Relaxed structures: Pm-3m TmAu(111) on F-43m CuI(111)A

3 cells of TmAu(111) on 4 of CuI(111)A, with [11-2] along [10-1]; the film is strained by −1.5% and −1.5% in the plane and +1.8% along its normal. The learned potential PET-MAD placed the film on the substrate, for up to three pairs of terminations. DFT then relaxed up to 6 Å on each side of the interface, with the rest of the substrate held and the rest of the film rigid, and the same atoms of each slab alone.

The interface (18 Au, 28 Cu, 28 I and 18 Tm atoms), relaxed in r2SCAN+rVV10:
92
Lattice="8.4643 0 0 -4.2321 7.3303 0 0 0 50.4" pbc="T T F"
I 0.008 2.386 7.656
I 4.242 2.436 7.697
I -2.156 6.129 7.667
I 2.171 6.13 7.669
Cu 4.243 0.012 8.568
Cu 2.15 3.647 8.571
Cu 6.337 3.645 8.574
Cu 0.01 4.877 8.636
Cu 0.01 0.001 8.697
I 4.23 0.011 11.207
I 2.123 3.66 11.206
I 6.338 3.66 11.207
I -0.001 0.001 11.253
Cu 2.116 1.222 12.051
Cu 6.348 1.222 12.051
Cu 0 4.887 12.051
Cu 4.232 4.887 12.051
I 2.116 1.222 14.643
I 6.348 1.222 14.643
I 0 4.887 14.643
I 4.232 4.887 14.643
Cu 0 2.443 15.507
Cu 4.232 2.443 15.507
Cu -2.116 6.109 15.507
Cu 2.116 6.109 15.507
I 0 2.443 18.099
I 4.232 2.443 18.099
I -2.116 6.109 18.099
I 2.116 6.109 18.099
Cu 0 0 18.962
Cu 4.232 0 18.962
Cu -2.116 3.665 18.962
Cu 2.116 3.665 18.962
I 0 0 21.554
I 4.232 0 21.554
I -2.116 3.665 21.554
I 2.116 3.665 21.554
Cu 2.116 1.222 22.418
Cu 6.348 1.222 22.418
Cu 0 4.887 22.418
Cu 4.232 4.887 22.418
I 6.353 1.212 25.031
I 2.123 1.261 25.013
I -0.01 4.88 25.007
I 4.181 4.85 25.007
Cu -2.166 6.109 25.696
Cu -0.009 2.447 25.904
Cu 2.094 6.105 25.916
Cu 4.256 2.406 25.978
I -2.096 6.242 28.308
I 0.094 2.419 28.525
I 2.138 6.064 28.513
I 4.416 2.679 28.552
Cu -1.279 4.245 29.88
Cu 0.021 6.301 30.427
Tm 6.435 1.109 30.484
Cu 3.758 1.305 30.688
Tm 1.558 3.97 31.041
Tm -2.736 6.587 31.24
Au -1.167 4.239 32.384
Au 3.039 6.313 32.363
Au 2.401 1.684 32.672
Tm 0.176 6.776 33.136
Tm 4.473 3.787 33.194
Tm -0.232 1.636 33.449
Au 1.471 4.169 34.01
Au -2.744 6.439 34.185
Au 5.623 1.583 34.678
Tm -1.29 4.164 35.39
Tm 2.9 6.349 35.381
Tm 2.72 1.648 35.504
Au 0.044 6.549 36.326
Au 4.324 4.013 36.375
Au -0.059 1.588 36.49
Tm 5.658 1.597 37.427
Tm 1.425 4.041 37.427
Tm -2.807 6.484 37.427
Au 2.838 1.6 38.78
Au -1.394 4.043 38.78
Au 2.838 6.487 38.78
Tm 0.014 1.598 39.582
Tm 4.246 4.041 39.582
Tm 0.014 6.484 39.582
Au 5.653 1.597 40.506
Au 1.421 4.041 40.506
Au -2.811 6.484 40.506
Tm 2.834 1.599 41.835
Tm -1.398 4.042 41.835
Tm 2.834 6.486 41.835
Au 0.01 1.599 42.465
Au 4.242 4.042 42.465
Au 0.009 6.486 42.465

The strained slab of Pm-3m TmAu(111) alone (18 Au and 18 Tm atoms), relaxed in r2SCAN+rVV10:
36
Lattice="8.4643 0 0 -4.2321 7.3303 0 0 0 25.6" pbc="T T F"
Tm 5.675 1.625 7.479
Tm 1.443 4.068 7.478
Tm -2.79 6.512 7.478
Au 2.848 1.616 8.347
Au -1.384 4.059 8.348
Au 2.848 6.503 8.347
Tm 0.03 1.622 9.42
Tm 4.262 4.065 9.42
Tm 0.031 6.51 9.419
Au 5.677 1.629 10.446
Au 1.445 4.073 10.444
Au -2.787 6.516 10.44
Tm 2.849 1.617 11.493
Tm -1.382 4.062 11.492
Tm 2.851 6.504 11.492
Au 0.017 1.6 12.418
Au 4.25 4.043 12.419
Au 0.018 6.487 12.416
Tm 5.662 1.601 13.458
Tm 1.43 4.045 13.458
Tm -2.802 6.488 13.458
Au 2.843 1.604 14.811
Au -1.39 4.047 14.811
Au 2.843 6.491 14.811
Tm 0.018 1.602 15.613
Tm 4.25 4.045 15.613
Tm 0.018 6.489 15.613
Au 5.658 1.601 16.538
Au 1.425 4.045 16.538
Au -2.807 6.488 16.538
Tm 2.838 1.603 17.866
Tm -1.394 4.046 17.866
Tm 2.838 6.49 17.866
Au 0.014 1.603 18.496
Au 4.246 4.046 18.496
Au 0.014 6.49 18.496

The interface (18 Au, 28 Cu, 28 I and 18 Tm atoms), relaxed in r2SCAN+rVV10:
92
Lattice="8.4643 0 0 -4.2321 7.3303 0 0 0 48" pbc="T T F"
I 0.008 2.386 6.501
I 4.242 2.436 6.543
I -2.156 6.129 6.512
I 2.171 6.13 6.515
Cu 4.243 0.012 7.413
Cu 2.15 3.647 7.416
Cu 6.337 3.645 7.419
Cu 0.01 0.001 7.543
Cu 0.01 4.877 7.482
I -0.001 0.001 10.098
I 4.23 0.011 10.053
I 2.123 3.66 10.051
I 6.338 3.66 10.052
Cu 2.116 1.222 10.897
Cu 6.348 1.222 10.897
Cu 0 4.887 10.897
Cu 4.232 4.887 10.897
I 2.116 1.222 13.488
I 6.348 1.222 13.488
I 0 4.887 13.488
I 4.232 4.887 13.488
Cu 0 2.443 14.352
Cu 4.232 2.443 14.352
Cu -2.116 6.109 14.352
Cu 2.116 6.109 14.352
I 0 2.443 16.944
I 4.232 2.443 16.944
I -2.116 6.109 16.944
I 2.116 6.109 16.944
Cu 0 0 17.808
Cu 4.232 0 17.808
Cu -2.116 3.665 17.808
Cu 2.116 3.665 17.808
I 0 0 20.4
I 4.232 0 20.4
I -2.116 3.665 20.4
I 2.116 3.665 20.4
Cu 2.116 1.222 21.263
Cu 6.348 1.222 21.263
Cu 0 4.887 21.263
Cu 4.232 4.887 21.263
I 6.331 1.206 23.832
I 2.049 1.186 23.863
I -0.012 4.938 23.861
I 4.32 4.852 23.865
Cu 4.189 2.383 24.629
Cu -0.047 2.489 24.63
Cu 2.191 6.08 24.585
Cu -2.093 6.119 24.933
I 4.093 2.321 27.244
I -0.138 2.472 27.235
I 2.255 5.976 27.188
I -2.054 6.126 27.516
Tm 6.231 1.028 29.024
Cu 3.259 0.832 29.363
Cu -0.792 3.477 29.615
Cu 3.418 5.926 29.646
Au 0.544 0.963 29.989
Au 4.95 3.47 30
Au 0.651 5.932 30.013
Tm 2.076 3.414 30.568
Tm -2.184 5.881 30.606
Au 3.183 0.969 31.961
Au -0.509 3.763 32.11
Au 3.672 5.493 32.119
Tm 0.402 0.968 32.764
Tm 5.106 3.129 32.767
Tm 0.867 6.146 32.78
Au 2.109 3.371 33.587
Au -2.137 5.843 33.621
Au 6.362 0.969 34.24
Tm 3.424 0.976 34.922
Tm -0.634 3.509 34.985
Tm 3.569 5.767 34.984
Au 0.707 0.973 35.852
Au 4.939 3.416 35.852
Au 0.707 5.86 35.852
Tm 6.35 0.971 36.996
Tm 2.118 3.415 36.996
Tm -2.114 5.858 36.996
Au 3.527 0.972 38.254
Au -0.705 3.415 38.254
Au 3.527 5.859 38.254
Tm 0.704 0.971 39.132
Tm 4.936 3.415 39.132
Tm 0.704 5.858 39.132
Au 6.344 0.974 40.163
Au 2.112 3.417 40.163
Au -2.12 5.86 40.163
Tm 3.522 0.972 41.24
Tm -0.711 3.415 41.24
Tm 3.522 5.859 41.24

The strained slab of Pm-3m TmAu(111) alone (18 Au and 18 Tm atoms), relaxed in r2SCAN+rVV10:
36
Lattice="8.4643 0 0 -4.2321 7.3303 0 0 0 25.6" pbc="T T F"
Au 0.672 1.09 7.436
Au 5.082 3.432 7.436
Au 0.666 5.761 7.448
Tm 6.304 0.867 8.047
Tm 2.281 3.429 8.064
Tm -2.16 5.994 8.065
Au -0.683 3.425 8.82
Au 3.542 0.974 9.341
Au 3.547 5.859 9.341
Tm 0.668 1.081 10.181
Tm 5.076 3.423 10.182
Tm 0.669 5.765 10.191
Au 6.325 0.902 11.136
Au 2.226 3.415 11.172
Au -2.146 5.94 11.169
Tm 3.55 0.968 12.303
Tm -0.685 3.421 12.323
Tm 3.539 5.862 12.303
Au 0.717 0.961 13.136
Au 4.949 3.405 13.136
Au 0.717 5.848 13.136
Tm 6.36 0.96 14.279
Tm 2.128 3.403 14.279
Tm -2.104 5.847 14.279
Au 3.537 0.96 15.537
Au -0.695 3.404 15.537
Au 3.537 5.847 15.537
Tm 0.713 0.96 16.416
Tm 4.945 3.403 16.416
Tm 0.713 5.847 16.416
Au 6.354 0.962 17.446
Au 2.121 3.405 17.446
Au -2.111 5.849 17.446
Tm 3.531 0.96 18.523
Tm -0.701 3.404 18.523
Tm 3.531 5.847 18.523

The interface (18 Au, 28 Cu, 28 I and 18 Tm atoms), relaxed in r2SCAN+rVV10:
92
Lattice="8.4643 0 0 -4.2321 7.3303 0 0 0 50.4" pbc="T T F"
I 4.236 2.362 7.234
I -2.043 6.137 7.246
I 2.057 6.149 7.235
Cu 0.008 7.326 8.277
Cu 2.944 4.139 8.493
Cu 5.535 4.125 8.498
Cu 4.237 6.387 8.494
I 4.235 -0.001 10.844
I 0.004 0.03 10.86
I -2.086 3.651 10.863
I 2.096 3.652 10.859
Cu 4.24 4.886 11.64
Cu 2.148 1.207 11.698
Cu 6.328 1.204 11.698
Cu 0.007 4.917 11.699
I 2.116 1.222 14.282
I 6.348 1.222 14.282
I 0 4.887 14.282
I 4.232 4.887 14.282
Cu 0 2.443 15.146
Cu 4.232 2.443 15.146
Cu -2.116 6.109 15.146
Cu 2.116 6.109 15.146
I 0 2.443 17.738
I 4.232 2.443 17.738
I -2.116 6.109 17.738
I 2.116 6.109 17.738
Cu 0 0 18.602
Cu 4.232 0 18.602
Cu -2.116 3.665 18.602
Cu 2.116 3.665 18.602
I 0 0 21.193
I 4.232 0 21.193
I -2.116 3.665 21.193
I 2.116 3.665 21.193
Cu 2.116 1.222 22.057
Cu 6.348 1.222 22.057
Cu 0 4.887 22.057
Cu 4.232 4.887 22.057
I 2.116 1.222 24.649
I 6.348 1.222 24.649
I 0 4.887 24.649
I 4.232 4.887 24.649
Cu 0.006 2.44 25.479
Cu 4.232 2.449 25.502
Cu 2.113 6.096 25.504
Cu -2.11 6.105 25.68
I -0.094 2.414 28.05
Cu 2.166 3.68 28.03
I 4.38 2.363 28.074
I 2.157 6.259 28.072
I -2.113 6.124 28.285
Cu 6.268 3.698 29.433
Cu 0.081 7.125 29.501
Cu 0.174 0.199 29.567
I 2.14 3.655 30.699
Au 3.906 1.077 31.662
Au -0.975 3.422 31.659
Au 3.496 6.47 31.683
Tm 1.011 1.223 32.298
Tm 4.8 3.865 32.313
Tm 0.619 5.851 32.291
Au 6.372 1.213 33.345
Au -2.124 6.086 33.772
Au 2.136 3.647 33.906
Tm 3.654 1.17 34.515
Tm -0.755 3.566 34.521
Tm 3.492 6.221 34.526
Au 4.909 3.729 35.494
Au 0.8 1.178 35.592
Au 0.653 6.006 35.566
Tm 6.358 1.226 36.615
Tm 2.136 3.65 36.688
Tm -2.099 6.083 36.657
Au 3.539 1.201 37.474
Au -0.693 3.644 37.474
Au 3.539 6.088 37.474
Tm 0.718 1.199 38.617
Tm 4.95 3.643 38.617
Tm 0.718 6.086 38.617
Au 6.359 1.2 39.875
Au 2.127 3.643 39.875
Au -2.105 6.087 39.875
Tm 3.536 1.199 40.753
Tm -0.697 3.643 40.753
Tm 3.536 6.086 40.753
Au 0.712 1.201 41.784
Au 4.944 3.645 41.784
Au 0.712 6.088 41.784
Tm 6.354 1.199 42.861
Tm 2.121 3.643 42.861
Tm -2.111 6.086 42.861
